Relaxed point defects in Pb5Hf4ZrO15 (R-3)

Each is one defect in a periodic cell, named by the atoms that it adds and removes. Nearby atoms may have rearranged, and its site needn't be the most stable one. Unless it was free, the lattice is the bulk crystal's, which may come from another functional.

One O vacancy (Hf24O89Pb30Zr6), relaxed in r2SCAN:
149
Lattice="8.2625 4.7704 0 0 9.5407 0 2.7542 1.5901 33.1707" pbc="T T T"
Pb 2.754 1.613 1.102
Pb 5.51 6.384 1.101
Pb 8.264 11.155 1.102
O 1.759 3.329 2.22
O 4.522 4.666 2.22
O 1.983 6.391 2.221
O 7.492 6.392 2.22
O 4.513 8.097 2.221
O 1.769 9.435 2.221
O 7.278 9.436 2.219
O 4.737 11.161 2.219
O 7.267 12.869 2.221
Hf 5.508 3.205 3.341
Hf 2.755 4.795 3.311
Hf 8.263 4.796 3.312
Hf 2.755 7.976 3.343
Hf 8.264 7.976 3.342
Hf 5.509 9.565 3.311
O 0.77 1.61 4.441
O 3.742 3.338 4.441
O 0.999 4.67 4.442
O 6.507 4.669 4.439
O 3.522 6.379 4.443
O 0.989 8.11 4.443
O 6.498 8.109 4.44
O 3.755 9.438 4.44
O 6.277 11.15 4.44
Pb 2.756 1.614 5.547
Pb 5.511 6.387 5.54
Pb 8.259 11.159 5.544
Pb 2.738 4.822 7.682
Pb 8.251 4.825 7.736
Pb 5.51 9.573 7.728
O 1.752 3.081 8.791
O 4.748 4.799 8.787
O 4.497 7.856 8.827
O 1.957 9.569 8.841
O 7.505 9.579 8.822
O 4.522 11.289 8.84
O 7.277 12.652 8.838
O 1.78 6.495 8.855
O 7.246 6.573 8.887
Zr 5.449 6.351 9.9
Hf 8.334 8.009 9.876
Hf 5.516 3.192 9.953
Hf 2.739 7.992 9.952
Zr 2.774 11.14 10
Zr 8.254 11.176 9.987
O 3.731 3.147 11.027
O 3.523 9.555 11.047
O 6.483 11.302 11.044
O 0.963 1.78 11.053
O 6.264 4.813 11.051
O 3.751 6.542 11.081
O 0.999 7.87 11.079
O 9.008 9.544 11.084
Pb 5.657 9.33 12.047
Pb 2.751 4.808 12.21
Pb 8.24 4.826 12.193
Pb 5.522 12.599 14.326
Pb 8.263 7.932 14.373
Pb 2.795 7.953 14.351
O 1.99 3.143 15.463
O 4.52 4.852 15.45
O 1.781 6.195 15.456
O 7.29 6.195 15.455
O 4.75 7.924 15.481
O 1.773 9.638 15.464
O 7.28 9.619 15.498
O 4.538 10.979 15.529
O 7.509 12.68 15.454
Hf 5.515 6.311 16.548
Hf 2.772 4.737 16.573
Hf 5.522 9.5 16.618
Hf 2.761 11.097 16.585
Hf 8.284 11.094 16.564
Hf 8.271 14.269 16.578
O 3.519 3.145 17.701
O 6.505 4.854 17.672
O 3.766 6.194 17.681
O 9.256 6.195 17.689
O 6.287 7.892 17.696
O 3.744 9.629 17.708
O 9.271 9.64 17.688
O 6.529 10.965 17.708
O 9.048 12.684 17.683
Pb 2.764 7.899 18.799
Pb 8.275 7.92 18.793
Pb 5.516 12.688 18.791
Pb 5.517 6.339 20.987
Pb 2.761 11.11 20.987
Pb 8.269 11.109 20.987
O 4.542 4.621 22.11
O 1.983 6.357 22.11
O 7.492 6.358 22.109
O 4.513 8.042 22.109
O 10.022 8.042 22.11
O 7.297 9.391 22.109
O 4.737 11.128 22.109
O 7.267 12.813 22.109
O 10.051 14.161 22.109
Zr 2.761 4.75 23.204
Hf 2.762 7.93 23.238
Hf 8.27 7.931 23.239
Zr 5.515 9.521 23.204
Hf 5.516 12.701 23.238
Zr 8.27 14.291 23.204
O 3.755 3.282 24.341
O 6.501 4.626 24.341
O 3.537 6.345 24.341
O 9.045 6.345 24.341
O 6.509 8.052 24.341
O 3.746 9.396 24.34
O 9.255 9.396 24.341
O 6.292 11.115 24.341
O 9.263 12.822 24.341
Pb 5.516 6.342 25.449
Pb 2.761 11.112 25.449
Pb 8.27 11.112 25.449
Pb 2.758 4.771 27.638
Pb 5.513 9.541 27.638
Pb 8.267 14.312 27.638
O 4.741 4.778 28.756
O 7.271 6.486 28.756
O 4.526 7.823 28.756
O 10.034 7.823 28.756
O 7.495 9.548 28.756
O 4.516 11.256 28.756
O 10.025 11.256 28.756
O 7.28 12.593 28.756
O 10.249 14.319 28.756
Hf 5.512 3.182 29.848
Hf 2.758 7.953 29.848
Hf 8.266 7.953 29.848
Hf 2.758 1.592 29.877
Hf 5.512 6.362 29.877
Hf 8.267 11.133 29.878
O 3.756 3.057 30.976
O 6.281 4.766 30.976
O 3.746 6.495 30.976
O 9.254 6.495 30.976
O 6.51 7.827 30.976
O 3.527 9.537 30.976
O 9.035 9.537 30.977
O 6.5 11.265 30.977
O 9.264 12.598 30.976
Pb 2.758 4.774 32.08
Pb 8.266 4.774 32.08
Pb 5.512 9.544 32.08
